Relaxed crystal structures

ErCoB4 (Pbam), relaxed in r2SCAN:
{"group": "Pbam", "cell": {"a": 5.853, "b": 11.338, "c": 3.339}, "sites": [["Er", "4g", 0.1282, 0.15, 0], ["Co", "4g", 0.1356, 0.4104, 0], ["B", "4h", 0.0225, 0.6907, 0.5], ["B", "4h", 0.1115, 0.5462, 0.5], ["B", "4h", 0.1385, 0.9676, 0.5], ["B", "4h", 0.2162, 0.8154, 0.5]]}

YMnB4 (Pbam), relaxed in r2SCAN:
{"group": "Pbam", "cell": {"a": 5.944, "b": 11.519, "c": 3.409}, "sites": [["Y", "4g", 0.1269, 0.1508, 0], ["Mn", "4g", 0.1327, 0.4139, 0], ["B", "4h", 0.0236, 0.6909, 0.5], ["B", "4h", 0.1123, 0.5466, 0.5], ["B", "4h", 0.1374, 0.9677, 0.5], ["B", "4h", 0.2157, 0.815, 0.5]]}

YFeB4 (Pbam), relaxed in r2SCAN:
{"group": "Pbam", "cell": {"a": 5.895, "b": 11.416, "c": 3.417}, "sites": [["Y", "4g", 0.1268, 0.1504, 0], ["Fe", "4g", 0.1281, 0.4164, 0], ["B", "4h", 0.0227, 0.6903, 0.5], ["B", "4h", 0.1123, 0.5466, 0.5], ["B", "4h", 0.1391, 0.9672, 0.5], ["B", "4h", 0.2194, 0.8168, 0.5]]}

MnB2 (Pbam), relaxed in r2SCAN:
{"group": "Pbam", "cell": {"a": 5.809, "b": 11.141, "c": 3.151}, "sites": [["Mn", "4g", 0.1422, 0.1541, 0], ["Mn", "4g", 0.1363, 0.4162, 0], ["B", "4h", 0.0147, 0.6975, 0.5], ["B", "4h", 0.117, 0.5514, 0.5], ["B", "4h", 0.1299, 0.9688, 0.5], ["B", "4h", 0.2026, 0.8135, 0.5]]}

ZrMnB4 (Pbam), relaxed in r2SCAN:
{"group": "Pbam", "cell": {"a": 5.803, "b": 11.228, "c": 3.297}, "sites": [["Zr", "4g", 0.1285, 0.1495, 0], ["Mn", "4g", 0.1315, 0.4127, 0], ["B", "4h", 0.0239, 0.6935, 0.5], ["B", "4h", 0.115, 0.5477, 0.5], ["B", "4h", 0.1345, 0.9676, 0.5], ["B", "4h", 0.2107, 0.8133, 0.5]]}

MgFeB4 (Pbam), relaxed in r2SCAN:
{"group": "Pbam", "cell": {"a": 5.776, "b": 11.099, "c": 3.164}, "sites": [["Mg", "4g", 0.1259, 0.1505, 0], ["Fe", "4g", 0.1308, 0.4155, 0], ["B", "4h", 0.0218, 0.6945, 0.5], ["B", "4h", 0.1149, 0.5492, 0.5], ["B", "4h", 0.1347, 0.9694, 0.5], ["B", "4h", 0.2128, 0.8156, 0.5]]}

ThMnB4 (Pbam), relaxed in r2SCAN:
{"group": "Pbam", "cell": {"a": 6.073, "b": 11.759, "c": 3.638}, "sites": [["Th", "4g", 0.125, 0.1497, 0], ["Mn", "4g", 0.1292, 0.4136, 0], ["B", "4h", 0.0246, 0.6886, 0.5], ["B", "4h", 0.1107, 0.5452, 0.5], ["B", "4h", 0.1429, 0.9665, 0.5], ["B", "4h", 0.2205, 0.8163, 0.5]]}

HfMnB4 (Pbam), relaxed in r2SCAN:
{"group": "Pbam", "cell": {"a": 5.768, "b": 11.151, "c": 3.267}, "sites": [["Hf", "4g", 0.1288, 0.1491, 0], ["Mn", "4g", 0.1321, 0.4124, 0], ["B", "4h", 0.0232, 0.694, 0.5], ["B", "4h", 0.1153, 0.5481, 0.5], ["B", "4h", 0.134, 0.9678, 0.5], ["B", "4h", 0.2095, 0.8133, 0.5]]}

MnCoB4 (Pbam), relaxed in r2SCAN:
{"group": "Pbam", "cell": {"a": 5.781, "b": 11.065, "c": 3.078}, "sites": [["Mn", "4g", 0.1328, 0.154, 0], ["Co", "4g", 0.1404, 0.4103, 0], ["B", "4h", 0.0159, 0.696, 0.5], ["B", "4h", 0.1147, 0.5501, 0.5], ["B", "4h", 0.1328, 0.9712, 0.5], ["B", "4h", 0.2046, 0.8143, 0.5]]}

NbMnB4 (Pbam), relaxed in r2SCAN:
{"group": "Pbam", "cell": {"a": 5.73, "b": 11.201, "c": 3.178}, "sites": [["Nb", "4g", 0.1353, 0.1532, 0], ["Mn", "4g", 0.1345, 0.4107, 0], ["B", "4h", 0.0227, 0.694, 0.5], ["B", "4h", 0.1182, 0.5484, 0.5], ["B", "4h", 0.1298, 0.967, 0.5], ["B", "4h", 0.2051, 0.8114, 0.5]]}
